Relaxed structures from a DFT study of Al on Si's site at the C core of the basal 30° Shockley partial in SiC (P63mc)

They can include metastable forms and reference structures, such as a clean host or a free molecule. Learned potentials proposed many of the starting structures, and made any amorphous part.

The defect in the dipole's cell (AlC448Si447, net moment 1 μB), relaxed in r2SCAN:
896
Lattice="19.1785 -20.1684 -0.681 18.2296 20.1684 0.7312 0 0 12.3107" pbc="T T T"
C 20.712 -0.312 0.018
Si 17.146 0.312 0.035
Si 20.817 -2.2 0.138
C 15.4 -0.332 0.089
Si 11.862 0.267 0.051
C 17.267 -17.957 0.187
Si 20.837 -17.333 0.192
C 20.885 -15.442 0.247
C 20.897 -5.353 0.244
Si 19.104 -4.729 0.231
C 19.054 -2.834 0.162
C 24.436 -2.798 0.191
Si 15.491 -2.218 0.195
Si 26.213 -2.151 0.209
C 15.551 -15.434 0.282
Si 19.115 -14.809 0.258
C 19.14 -12.913 0.289
C 24.5 -12.926 0.313
Si 15.586 -12.286 0.324
Si 20.927 -12.291 0.291
C 15.592 -10.404 0.325
C 20.932 -10.398 0.303
Si 17.37 -9.771 0.302
Si 22.715 -9.765 0.324
C 17.362 -7.879 0.285
C 22.706 -7.861 0.318
Si 15.582 -7.26 0.299
Si 20.918 -7.245 0.285
C 15.563 -5.377 0.273
Si 13.781 -4.755 0.311
Si 24.473 -4.7 0.281
C 13.744 -2.866 0.275
Si 10.246 -2.314 0.335
C 13.805 -12.904 0.363
C 10.257 -10.392 0.428
C 26.287 -10.398 0.382
Si 12.037 -9.772 0.376
C 12.033 -7.893 0.357
Si 10.252 -7.283 0.417
Si 26.285 -7.216 0.392
C 10.249 -5.415 0.421
C 26.28 -5.3 0.359
Si 28.071 -9.77 0.45
C 28.067 -7.853 0.475
Si 8.478 -4.782 0.495
Si 29.895 -4.703 0.539
C 8.483 -2.908 0.533
C 31.672 -5.348 0.593
C 29.937 -2.8 0.595
Si 4.999 -2.22 0.648
Si 8.648 0.253 0.575
C 3.218 -2.845 0.663
Si 31.754 -2.195 0.683
C 5.071 -0.329 0.745
C 31.875 -0.297 0.827
Si 3.326 0.313 0.773
Si 35.421 0.322 0.831
Si 30.148 0.352 0.896
C 8.788 2.082 0.912
C 3.421 2.203 0.87
Si 7.05 2.776 0.923
C 30.204 2.244 1.021
Si 33.743 2.847 0.956
C 7.09 4.685 0.996
Si 5.31 5.334 0.964
Si 7.112 7.861 1.042
Si 28.488 2.974 1.144
Si 10.692 5.306 1.135
Si 32.02 5.378 1.067
C 10.697 7.229 1.115
C 28.489 4.823 1.164
Si 26.709 5.424 1.244
C 26.709 7.297 1.234
Si 12.473 7.855 1.205
Si 28.487 7.907 1.173
C 12.468 9.76 1.216
Si 24.926 10.401 1.229
C 24.929 12.279 1.223
Si 12.473 12.921 1.246
C 24.998 2.255 1.324
C 12.5 4.683 1.264
C 23.183 4.753 1.327
Si 16.075 5.348 1.332
Si 21.402 5.374 1.347
C 16.054 7.246 1.286
C 21.385 7.265 1.312
Si 17.827 7.876 1.307
Si 23.153 7.899 1.287
C 17.819 9.766 1.293
C 23.15 9.776 1.267
Si 14.249 10.39 1.262
Si 19.596 10.399 1.293
C 14.254 12.294 1.281
C 19.603 12.292 1.299
Si 17.828 12.915 1.307
Si 23.158 12.91 1.27
C 17.852 14.805 1.337
C 23.173 14.79 1.3
Si 16.082 15.438 1.335
Si 21.41 15.432 1.335
C 14.361 2.189 1.419
C 19.712 2.215 1.434
Si 12.532 2.776 1.378
Si 17.919 2.837 1.431
Si 23.218 2.869 1.379
C 17.868 4.726 1.362
C 16.13 17.334 1.395
Si 17.923 17.964 1.413
C 23.348 -0.298 1.538
Si 19.808 0.321 1.541
Si 25.068 0.361 1.454
C 17.999 19.859 1.49
C 18.064 -0.322 1.58
Si 14.452 0.3 1.601
C 19.928 -17.959 1.716
Si 18.168 -17.328 1.735
C 16.396 -2.847 1.734
C 21.732 -2.822 1.699
Si 18.149 -2.21 1.689
Si 23.5 -2.185 1.695
C 12.669 -0.36 1.691
C 18.214 -15.439 1.791
Si 16.449 -14.804 1.821
Si 21.796 -14.817 1.795
C 21.818 -12.916 1.827
Si 18.253 -12.289 1.833
C 18.26 -10.402 1.84
Si 20.039 -9.768 1.838
C 14.694 -7.881 1.847
C 20.031 -7.871 1.826
Si 18.247 -7.253 1.817
C 18.226 -5.365 1.782
C 23.582 -5.334 1.821
Si 16.44 -4.738 1.794
Si 21.781 -4.72 1.778
C 27.204 -2.725 1.822
Si 12.827 -2.233 1.806
C 16.47 -12.913 1.853
Si 12.925 -12.273 1.913
Si 23.608 -12.297 1.85
C 12.927 -10.398 1.906
C 23.609 -10.396 1.869
Si 14.703 -9.77 1.867
Si 25.394 -9.762 1.914
C 25.387 -7.846 1.92
Si 12.913 -7.264 1.883
Si 23.597 -7.233 1.862
C 12.894 -5.38 1.867
Si 11.112 -4.754 1.943
Si 27.19 -4.664 1.905
C 11.066 -2.833 1.949
Si 9.364 -9.773 1.975
C 9.362 -7.9 1.962
Si 7.589 -7.274 2.022
Si 28.966 -7.228 2.032
C 7.597 -5.402 2.044
C 28.975 -5.317 2.048
Si 5.838 -4.748 2.104
Si 7.665 -2.252 2.117
Si 29.044 -2.171 2.133
Si 32.582 -4.724 2.155
C 5.874 -2.858 2.161
C 32.63 -2.824 2.221
Si 2.349 -2.208 2.212
C 7.823 -0.369 2.195
Si 34.433 -2.202 2.261
C 2.416 -0.314 2.289
Si 0.667 0.319 2.312
Si 6.03 0.29 2.275
C 29.252 -0.291 2.429
C 34.517 -0.306 2.359
Si 32.765 0.331 2.392
Si 27.622 0.55 2.409
C 6.123 2.174 2.442
Si 4.35 2.818 2.427
C 32.845 2.22 2.49
C 4.393 4.713 2.486
Al 9.791 2.718 2.594
Si 31.1 2.867 2.561
C 9.793 4.735 2.631
C 31.125 4.751 2.612
Si 8.017 5.315 2.562
C 7.999 7.237 2.584
C 27.614 2.363 2.704
Si 29.372 5.421 2.694
C 29.376 7.294 2.704
Si 9.794 7.845 2.652
C 9.787 9.76 2.679
Si 11.57 10.391 2.745
Si 25.844 2.926 2.832
C 25.828 4.792 2.802
Si 13.391 5.327 2.804
Si 24.051 5.4 2.849
C 13.376 7.235 2.762
C 24.044 7.282 2.824
Si 15.152 7.865 2.812
Si 20.492 7.885 2.849
Si 25.817 7.906 2.779
C 15.145 9.761 2.807
C 20.486 9.77 2.831
C 25.816 9.776 2.76
Si 16.925 10.394 2.829
Si 22.261 10.403 2.811
C 11.57 12.303 2.771
C 16.932 12.292 2.842
C 22.267 12.289 2.811
Si 15.154 12.915 2.829
Si 20.495 12.915 2.839
C 11.707 2.11 2.924
C 22.36 2.23 2.938
C 15.194 4.714 2.872
C 20.53 4.736 2.898
Si 18.744 5.361 2.894
C 18.722 7.255 2.853
C 15.178 14.809 2.859
C 20.516 14.801 2.868
Si 18.75 15.436 2.885
C 18.793 17.33 2.942
C 26.056 -0.25 3.012
C 17.046 2.206 2.98
Si 15.242 2.821 2.956
Si 20.576 2.849 2.959
C 15.408 -0.334 3.135
C 20.706 -0.312 3.101
Si 17.15 0.311 3.093
Si 22.447 0.337 3.057
C 19.053 -2.834 3.242
Si 20.814 -2.2 3.218
C 17.267 -17.957 3.264
Si 20.838 -17.333 3.267
C 20.886 -15.442 3.324
Si 19.116 -14.809 3.335
C 15.564 -5.377 3.347
C 20.896 -5.353 3.324
Si 19.103 -4.729 3.31
C 13.744 -2.869 3.333
C 24.449 -2.788 3.267
Si 15.49 -2.22 3.26
Si 26.233 -2.131 3.29
Si 11.813 0.268 3.3
C 15.552 -15.434 3.359
C 13.806 -12.904 3.441
C 19.14 -12.913 3.367
C 24.498 -12.923 3.392
Si 15.586 -12.286 3.4
Si 20.927 -12.291 3.368
C 15.592 -10.404 3.399
C 20.932 -10.398 3.38
Si 17.37 -9.771 3.379
Si 22.715 -9.765 3.402
C 12.033 -7.893 3.434
C 17.362 -7.879 3.361
C 22.705 -7.862 3.396
Si 15.582 -7.26 3.376
Si 20.918 -7.246 3.363
C 26.282 -5.3 3.436
Si 13.782 -4.756 3.384
Si 24.478 -4.694 3.358
C 10.257 -10.391 3.506
C 26.287 -10.398 3.463
Si 12.037 -9.772 3.452
Si 28.071 -9.77 3.528
Si 10.253 -7.284 3.486
Si 26.285 -7.216 3.469
C 10.248 -5.417 3.491
C 28.067 -7.853 3.553
Si 8.477 -4.787 3.583
Si 29.894 -4.704 3.62
C 8.475 -2.918 3.645
Si 10.229 -2.306 3.598
C 31.672 -5.348 3.671
C 3.218 -2.845 3.734
C 29.933 -2.799 3.683
Si 5 -2.22 3.717
Si 31.749 -2.19 3.766
C 5.079 -0.328 3.789
Si 3.33 0.313 3.831
C 31.853 -0.293 3.919
Si 8.594 0.281 3.85
Si 35.423 0.322 3.909
C 3.423 2.202 3.944
Si 30.108 0.362 3.991
Si 7.051 2.795 4.03
Si 33.743 2.848 4.033
Si 5.306 5.339 4.041
C 8.778 2.116 4.146
C 30.205 2.243 4.103
C 7.082 4.697 4.074
Si 32.021 5.378 4.144
Si 7.112 7.861 4.116
C 10.222 -0.502 4.158
Si 28.482 2.935 4.228
C 28.485 4.801 4.245
Si 10.693 5.304 4.186
C 10.696 7.228 4.208
C 12.506 4.693 4.335
Si 26.711 5.419 4.322
C 26.71 7.294 4.312
Si 12.473 7.854 4.286
Si 28.487 7.909 4.251
C 12.468 9.759 4.294
C 23.15 9.776 4.344
Si 14.249 10.39 4.339
Si 24.926 10.402 4.306
C 24.929 12.28 4.3
Si 12.473 12.921 4.324
Si 23.158 12.91 4.345
C 25 2.263 4.398
Si 12.552 2.791 4.427
C 17.867 4.725 4.441
C 23.183 4.754 4.404
Si 16.074 5.347 4.41
Si 21.402 5.375 4.424
C 16.053 7.246 4.364
C 21.385 7.265 4.39
Si 17.826 7.876 4.384
Si 23.153 7.899 4.364
C 17.819 9.766 4.371
Si 19.596 10.399 4.371
C 14.254 12.294 4.358
C 19.603 12.292 4.377
Si 17.828 12.915 4.385
C 17.852 14.805 4.415
C 23.173 14.79 4.372
Si 16.082 15.437 4.413
Si 21.41 15.432 4.41
Si 25.109 0.378 4.515
C 14.382 2.193 4.512
C 19.709 2.215 4.513
Si 17.916 2.835 4.511
Si 23.22 2.87 4.454
C 16.131 17.334 4.472
Si 17.923 17.964 4.491
C 23.371 -0.289 4.603
Si 19.798 0.32 4.621
C 17.999 19.859 4.57
C 18.046 -0.32 4.661
Si 14.541 0.3 4.669
C 19.93 -17.96 4.793
Si 18.169 -17.329 4.812
C 16.385 -2.843 4.813
C 21.737 -2.82 4.775
Si 18.142 -2.209 4.767
Si 23.505 -2.178 4.769
C 12.857 -0.375 4.758
C 18.214 -15.44 4.868
Si 16.448 -14.804 4.899
Si 21.792 -14.812 4.874
C 16.469 -12.912 4.931
C 21.816 -12.913 4.906
Si 18.253 -12.289 4.911
Si 23.608 -12.296 4.928
C 18.259 -10.401 4.917
C 23.609 -10.396 4.948
Si 14.708 -9.776 4.944
Si 20.039 -9.769 4.916
C 14.705 -7.894 4.925
C 20.029 -7.872 4.903
Si 18.246 -7.252 4.895
Si 23.597 -7.233 4.938
C 12.928 -5.419 4.945
C 18.223 -5.364 4.86
C 23.583 -5.334 4.896
Si 16.435 -4.737 4.872
Si 21.783 -4.718 4.854
C 27.197 -2.732 4.902
Si 12.876 -2.259 4.883
Si 12.925 -12.272 4.99
C 12.928 -10.397 4.984
Si 25.394 -9.762 4.992
C 9.365 -7.892 5.04
C 25.388 -7.846 4.998
Si 12.93 -7.284 4.961
Si 11.153 -4.834 5.017
Si 27.188 -4.665 4.983
C 11.169 -3.008 5.019
Si 9.366 -9.769 5.053
Si 7.588 -7.276 5.101
Si 28.966 -7.229 5.11
C 7.589 -5.407 5.124
C 28.973 -5.319 5.126
Si 5.828 -4.756 5.182
Si 32.584 -4.725 5.232
C 5.84 -2.875 5.241
Si 7.6 -2.252 5.199
Si 29.022 -2.158 5.214
C 32.633 -2.826 5.296
Si 2.355 -2.208 5.29
Si 34.434 -2.202 5.337
C 7.609 -0.373 5.297
C 2.434 -0.314 5.366
C 34.521 -0.306 5.433
Si 0.675 0.318 5.389
Si 5.93 0.304 5.366
C 29.161 -0.263 5.496
Si 32.773 0.333 5.462
C 6.086 2.188 5.526
Si 4.331 2.83 5.509
C 32.847 2.221 5.567
Si 31.102 2.869 5.636
C 4.386 4.721 5.564
Si 8.006 5.307 5.631
Si 9.784 2.73 5.668
C 9.798 4.654 5.7
C 31.126 4.752 5.689
C 8.009 7.225 5.661
Si 9.796 7.85 5.73
C 27.593 2.366 5.781
Si 29.374 5.423 5.764
C 13.377 7.232 5.842
C 29.377 7.295 5.778
C 9.787 9.761 5.758
C 25.817 9.778 5.837
Si 11.57 10.391 5.823
C 11.57 12.303 5.849
C 10.245 -0.515 5.899
Si 25.832 2.933 5.909
C 25.824 4.796 5.882
Si 13.391 5.325 5.881
Si 24.049 5.403 5.927
C 18.723 7.256 5.93
C 24.043 7.284 5.901
Si 15.153 7.864 5.891
Si 20.493 7.886 5.926
Si 25.817 7.907 5.856
C 15.145 9.76 5.885
C 20.487 9.771 5.909
Si 16.925 10.394 5.907
Si 22.262 10.404 5.888
C 16.932 12.291 5.919
C 22.269 12.291 5.888
Si 15.153 12.914 5.907
Si 20.496 12.916 5.916
C 15.178 14.808 5.937
C 20.517 14.802 5.946
C 11.642 2.153 5.959
C 22.363 2.23 6.015
Si 15.244 2.824 6.039
Si 20.577 2.848 6.036
C 15.194 4.715 5.954
C 20.531 4.736 5.975
Si 18.745 5.361 5.971
Si 18.751 15.436 5.963
C 18.796 17.331 6.019
C 25.968 -0.282 6.078
Si 22.456 0.337 6.125
Si 27.603 0.553 6.084
C 17.047 2.207 6.067
C 15.402 -0.331 6.249
C 20.712 -0.312 6.174
Si 11.87 0.268 6.2
Si 17.148 0.312 6.193
C 17.266 -17.957 6.342
Si 20.833 -17.333 6.348
C 19.054 -2.834 6.317
C 24.436 -2.798 6.346
Si 20.817 -2.2 6.293
C 15.551 -15.434 6.438
C 20.884 -15.442 6.402
Si 19.115 -14.808 6.413
C 19.14 -12.913 6.445
Si 20.927 -12.291 6.446
C 17.362 -7.879 6.441
Si 20.918 -7.245 6.44
C 15.563 -5.376 6.428
C 20.897 -5.353 6.4
Si 19.104 -4.729 6.387
Si 24.473 -4.7 6.436
C 13.745 -2.865 6.433
Si 15.492 -2.218 6.352
Si 26.212 -2.151 6.364
C 13.805 -12.904 6.519
C 24.501 -12.926 6.469
Si 15.586 -12.286 6.479
C 15.592 -10.404 6.48
C 20.931 -10.398 6.458
C 26.287 -10.402 6.54
Si 12.037 -9.773 6.531
Si 17.37 -9.771 6.457
Si 22.714 -9.765 6.479
C 12.033 -7.894 6.512
C 22.706 -7.861 6.474
Si 15.582 -7.26 6.455
Si 26.284 -7.216 6.548
C 26.28 -5.3 6.515
Si 13.782 -4.754 6.468
Si 10.249 -2.314 6.49
C 10.257 -10.392 6.583
Si 28.071 -9.77 6.606
C 28.066 -7.853 6.631
Si 10.253 -7.284 6.572
C 10.25 -5.415 6.576
C 31.672 -5.349 6.748
Si 8.479 -4.784 6.65
Si 29.895 -4.703 6.694
C 8.487 -2.911 6.69
Si 8.664 0.253 6.74
C 3.217 -2.846 6.818
C 29.937 -2.8 6.751
Si 4.998 -2.221 6.803
Si 31.754 -2.195 6.838
C 5.068 -0.33 6.901
Si 3.323 0.313 6.929
C 31.875 -0.297 6.983
Si 35.42 0.322 6.986
C 3.416 2.202 7.027
Si 30.148 0.352 7.052
C 8.85 2.117 7.149
Si 7.051 2.784 7.088
Si 33.742 2.848 7.111
C 7.09 4.685 7.149
Si 5.306 5.335 7.117
C 30.204 2.244 7.176
Si 32.02 5.378 7.222
Si 7.114 7.857 7.194
Si 28.488 2.974 7.299
C 28.489 4.823 7.319
Si 10.695 5.292 7.272
C 10.691 7.213 7.28
Si 28.487 7.907 7.329
C 12.499 4.685 7.417
Si 26.709 5.424 7.399
C 16.055 7.247 7.442
C 26.709 7.297 7.389
Si 12.472 7.85 7.362
Si 23.153 7.899 7.442
C 12.465 9.755 7.372
C 17.819 9.766 7.449
C 23.15 9.776 7.422
Si 14.248 10.388 7.417
Si 19.596 10.399 7.449
Si 24.926 10.401 7.384
C 14.253 12.292 7.436
C 24.928 12.279 7.378
Si 12.473 12.921 7.402
Si 23.158 12.909 7.425
C 24.998 2.254 7.479
Si 12.521 2.784 7.51
Si 23.219 2.869 7.534
C 17.869 4.727 7.519
C 23.184 4.753 7.482
Si 16.076 5.35 7.487
Si 21.402 5.375 7.502
C 21.385 7.265 7.468
Si 17.827 7.876 7.462
C 19.603 12.292 7.455
Si 17.828 12.915 7.463
C 17.852 14.805 7.492
C 23.173 14.789 7.455
Si 16.082 15.437 7.491
Si 21.41 15.431 7.49
C 16.129 17.334 7.55
Si 25.069 0.361 7.61
C 14.346 2.19 7.583
C 19.713 2.216 7.591
Si 17.921 2.838 7.589
Si 17.922 17.964 7.568
C 17.997 19.859 7.645
C 18.065 -0.322 7.737
C 23.349 -0.298 7.693
Si 19.809 0.321 7.698
Si 18.15 -2.21 7.845
Si 14.452 0.3 7.759
C 19.924 -17.959 7.871
Si 18.166 -17.328 7.89
C 18.213 -15.439 7.946
C 18.226 -5.365 7.937
Si 16.441 -4.738 7.949
Si 21.781 -4.72 7.933
C 16.396 -2.847 7.89
C 21.732 -2.823 7.854
Si 23.5 -2.185 7.851
C 12.666 -0.352 7.851
Si 16.448 -14.804 7.977
Si 21.794 -14.816 7.951
C 16.47 -12.913 8.009
C 21.818 -12.916 7.983
Si 18.253 -12.289 7.989
Si 23.608 -12.296 8.005
C 18.259 -10.401 7.995
C 23.609 -10.396 8.024
Si 14.703 -9.77 8.022
Si 20.039 -9.768 7.994
C 14.694 -7.881 8.003
C 20.03 -7.871 7.981
Si 12.913 -7.264 8.039
Si 18.247 -7.253 7.973
Si 23.597 -7.233 8.017
C 12.894 -5.381 8.023
C 23.582 -5.334 7.977
C 27.204 -2.725 7.977
Si 12.828 -2.231 7.963
Si 12.925 -12.273 8.069
C 12.927 -10.399 8.062
Si 9.364 -9.773 8.131
Si 25.394 -9.763 8.069
C 9.362 -7.9 8.117
C 25.387 -7.847 8.076
Si 11.113 -4.756 8.098
Si 27.19 -4.664 8.06
C 11.068 -2.833 8.105
Si 7.589 -7.275 8.177
Si 28.966 -7.228 8.187
C 7.597 -5.404 8.199
C 28.975 -5.317 8.203
Si 5.838 -4.749 8.259
Si 32.582 -4.724 8.311
C 5.874 -2.859 8.316
Si 7.665 -2.257 8.269
Si 29.044 -2.171 8.288
C 7.823 -0.369 8.345
C 32.63 -2.824 8.376
Si 2.347 -2.208 8.367
Si 34.433 -2.202 8.416
C 2.413 -0.315 8.444
Si 6.024 0.287 8.428
C 34.517 -0.306 8.514
Si 0.665 0.319 8.467
Si 32.765 0.331 8.547
C 29.253 -0.291 8.584
Si 27.622 0.55 8.563
C 6.119 2.174 8.594
C 32.845 2.22 8.645
Si 4.342 2.818 8.581
C 4.392 4.713 8.641
Si 31.099 2.867 8.716
Si 8.002 5.305 8.713
C 8.008 7.222 8.739
Si 9.776 2.724 8.766
C 9.792 4.646 8.78
C 31.125 4.751 8.767
Si 29.372 5.421 8.849
Si 9.794 7.845 8.808
C 9.787 9.757 8.835
C 27.615 2.363 8.86
C 13.377 7.231 8.917
C 29.376 7.294 8.859
Si 25.817 7.906 8.935
C 25.816 9.776 8.915
Si 11.569 10.389 8.901
C 11.569 12.302 8.926
Si 25.845 2.926 8.987
C 15.193 4.714 9.027
C 25.828 4.792 8.958
Si 13.392 5.326 8.958
Si 18.745 5.362 9.05
Si 24.052 5.401 9.005
C 18.723 7.256 9.008
C 24.044 7.282 8.979
Si 15.153 7.864 8.968
Si 20.493 7.886 9.004
C 15.144 9.76 8.963
C 20.487 9.77 8.986
Si 16.925 10.394 8.985
Si 22.262 10.403 8.966
C 16.932 12.292 8.997
C 22.267 12.289 8.966
Si 15.153 12.914 8.984
Si 20.495 12.915 8.994
C 15.177 14.808 9.014
C 20.515 14.801 9.024
Si 18.749 15.436 9.041
C 11.609 2.136 9.056
C 17.042 2.206 9.136
C 22.361 2.23 9.093
Si 15.237 2.823 9.111
Si 20.577 2.849 9.114
C 20.53 4.736 9.054
C 18.792 17.329 9.097
C 26.056 -0.25 9.168
Si 17.15 0.311 9.249
Si 22.448 0.337 9.212
C 15.407 -0.334 9.291
C 20.707 -0.312 9.257
C 17.267 -17.957 9.42
Si 20.834 -17.333 9.421
C 19.053 -2.834 9.398
C 24.449 -2.788 9.422
Si 15.491 -2.221 9.416
Si 20.815 -2.201 9.373
Si 26.234 -2.131 9.445
C 15.552 -15.434 9.515
C 20.885 -15.442 9.479
Si 19.115 -14.809 9.49
C 19.14 -12.913 9.522
C 24.499 -12.923 9.546
Si 20.927 -12.291 9.523
C 20.931 -10.398 9.535
Si 17.37 -9.771 9.534
C 17.362 -7.879 9.517
Si 15.582 -7.26 9.532
Si 20.918 -7.246 9.519
C 15.563 -5.377 9.503
C 20.897 -5.353 9.479
Si 13.782 -4.756 9.54
Si 19.104 -4.729 9.466
Si 24.478 -4.694 9.513
C 13.744 -2.867 9.489
Si 11.791 0.257 9.452
C 13.806 -12.904 9.596
Si 15.586 -12.286 9.555
C 15.592 -10.404 9.555
C 26.287 -10.402 9.617
Si 12.037 -9.773 9.607
Si 22.714 -9.766 9.557
C 12.033 -7.894 9.589
C 22.705 -7.862 9.552
Si 10.253 -7.285 9.641
Si 26.285 -7.216 9.624
C 10.248 -5.418 9.646
C 26.282 -5.3 9.591
C 10.257 -10.391 9.661
Si 28.071 -9.77 9.683
C 28.066 -7.853 9.707
Si 8.476 -4.79 9.738
C 31.672 -5.348 9.826
Si 29.894 -4.704 9.776
C 8.473 -2.921 9.798
C 29.933 -2.799 9.838
Si 10.228 -2.315 9.752
C 3.217 -2.846 9.889
Si 4.999 -2.221 9.871
Si 31.749 -2.19 9.921
C 5.075 -0.329 9.941
Si 3.326 0.312 9.984
Si 8.59 0.263 9.989
C 31.853 -0.293 10.074
Si 35.423 0.322 10.065
Si 30.109 0.361 10.146
C 3.418 2.202 10.096
C 8.808 2.138 10.22
Si 7.033 2.799 10.173
Si 33.743 2.848 10.189
C 7.081 4.695 10.229
Si 5.302 5.34 10.197
C 10.216 -0.507 10.312
C 30.205 2.243 10.258
Si 32.021 5.378 10.3
Si 7.114 7.857 10.274
Si 28.482 2.935 10.384
C 28.485 4.801 10.401
Si 10.696 5.292 10.356
C 10.691 7.213 10.355
Si 12.473 7.849 10.44
Si 28.487 7.909 10.407
C 12.465 9.754 10.449
C 12.504 4.689 10.489
Si 26.711 5.419 10.478
C 16.054 7.246 10.519
C 21.385 7.265 10.545
C 26.71 7.294 10.467
Si 17.827 7.876 10.54
Si 23.153 7.899 10.52
C 17.819 9.766 10.526
C 23.15 9.776 10.5
Si 14.248 10.388 10.495
Si 19.596 10.399 10.526
Si 24.926 10.401 10.461
C 14.253 12.292 10.514
C 19.603 12.292 10.533
C 24.929 12.28 10.455
Si 12.472 12.921 10.479
Si 17.828 12.914 10.541
Si 23.158 12.91 10.5
C 23.173 14.79 10.527
C 25.001 2.263 10.554
Si 12.531 2.795 10.591
Si 23.221 2.87 10.61
C 17.867 4.725 10.595
C 23.184 4.754 10.56
Si 16.074 5.348 10.565
Si 21.403 5.375 10.579
C 17.852 14.805 10.571
Si 16.082 15.437 10.568
Si 21.41 15.432 10.565
C 16.13 17.334 10.627
Si 17.923 17.963 10.646
Si 25.109 0.378 10.67
C 14.36 2.191 10.655
C 19.709 2.215 10.667
Si 17.917 2.835 10.665
C 17.999 19.859 10.725
C 18.047 -0.321 10.815
C 23.372 -0.289 10.759
Si 14.535 0.298 10.822
Si 19.798 0.32 10.776
C 19.93 -17.96 10.949
C 21.737 -2.82 10.93
Si 18.143 -2.209 10.923
Si 23.506 -2.178 10.924
C 12.847 -0.366 10.909
Si 18.169 -17.329 10.968
C 18.214 -15.44 11.024
Si 21.791 -14.812 11.029
C 18.223 -5.364 11.015
Si 16.436 -4.737 11.027
Si 21.783 -4.718 11.01
C 16.386 -2.844 10.968
Si 12.872 -2.258 11.038
Si 16.448 -14.804 11.055
C 16.469 -12.912 11.087
C 21.816 -12.913 11.06
Si 12.925 -12.272 11.146
Si 18.253 -12.289 11.067
Si 23.608 -12.297 11.084
C 12.928 -10.397 11.139
C 18.259 -10.401 11.073
C 23.609 -10.396 11.102
Si 14.708 -9.776 11.1
Si 20.039 -9.769 11.072
Si 25.394 -9.762 11.146
C 14.705 -7.894 11.08
C 20.029 -7.872 11.059
Si 12.93 -7.285 11.116
Si 18.246 -7.253 11.051
Si 23.598 -7.233 11.093
C 12.928 -5.42 11.1
C 23.583 -5.334 11.051
Si 27.188 -4.665 11.138
C 27.197 -2.732 11.057
Si 9.366 -9.769 11.209
C 9.365 -7.892 11.196
C 25.388 -7.846 11.152
Si 11.153 -4.836 11.173
C 11.167 -3.009 11.174
Si 7.588 -7.276 11.256
Si 28.965 -7.229 11.265
C 7.589 -5.407 11.279
C 28.973 -5.319 11.281
Si 5.827 -4.756 11.337
Si 7.599 -2.252 11.348
Si 32.584 -4.725 11.387
C 5.84 -2.874 11.395
Si 2.355 -2.208 11.446
Si 29.022 -2.158 11.369
C 7.605 -0.37 11.436
C 32.634 -2.826 11.451
Si 34.434 -2.202 11.492
C 2.434 -0.314 11.521
Si 0.675 0.318 11.544
Si 5.925 0.303 11.516
C 34.521 -0.306 11.589
Si 32.774 0.333 11.617
C 29.161 -0.263 11.651
C 6.082 2.188 11.666
C 32.847 2.221 11.723
Si 4.329 2.83 11.657
C 4.385 4.721 11.719
Si 9.778 2.73 11.838
Si 31.102 2.869 11.791
C 31.126 4.752 11.844
Si 8.004 5.306 11.795
C 8.009 7.225 11.818
C 27.593 2.366 11.936
C 9.796 4.653 11.86
Si 29.374 5.423 11.919
C 29.377 7.295 11.934
Si 9.796 7.85 11.885
C 9.786 9.761 11.91
C 25.824 4.796 12.037
Si 13.39 5.322 12.044
C 13.377 7.229 11.996
Si 15.153 7.863 12.046
Si 25.817 7.907 12.011
C 15.145 9.759 12.04
C 25.817 9.778 11.992
Si 11.569 10.391 11.979
Si 22.262 10.404 12.044
C 11.57 12.303 12.003
C 22.269 12.291 12.044
C 10.238 -0.517 12.051
C 11.635 2.154 12.122
Si 25.833 2.933 12.065
C 15.193 4.713 12.106
C 20.531 4.736 12.13
Si 18.745 5.361 12.126
Si 24.049 5.403 12.082
C 18.723 7.255 12.085
C 24.043 7.284 12.057
Si 20.493 7.886 12.082
C 20.487 9.771 12.064
Si 16.925 10.393 12.062
C 16.932 12.291 12.075
Si 15.153 12.914 12.062
Si 20.496 12.916 12.072
C 15.178 14.808 12.092
C 20.517 14.802 12.101
Si 18.751 15.436 12.118
C 25.968 -0.282 12.234
Si 27.604 0.553 12.238
C 17.045 2.206 12.215
C 22.363 2.23 12.17
Si 15.24 2.822 12.189
Si 20.577 2.848 12.191
C 18.796 17.331 12.175
Si 22.456 0.337 12.281
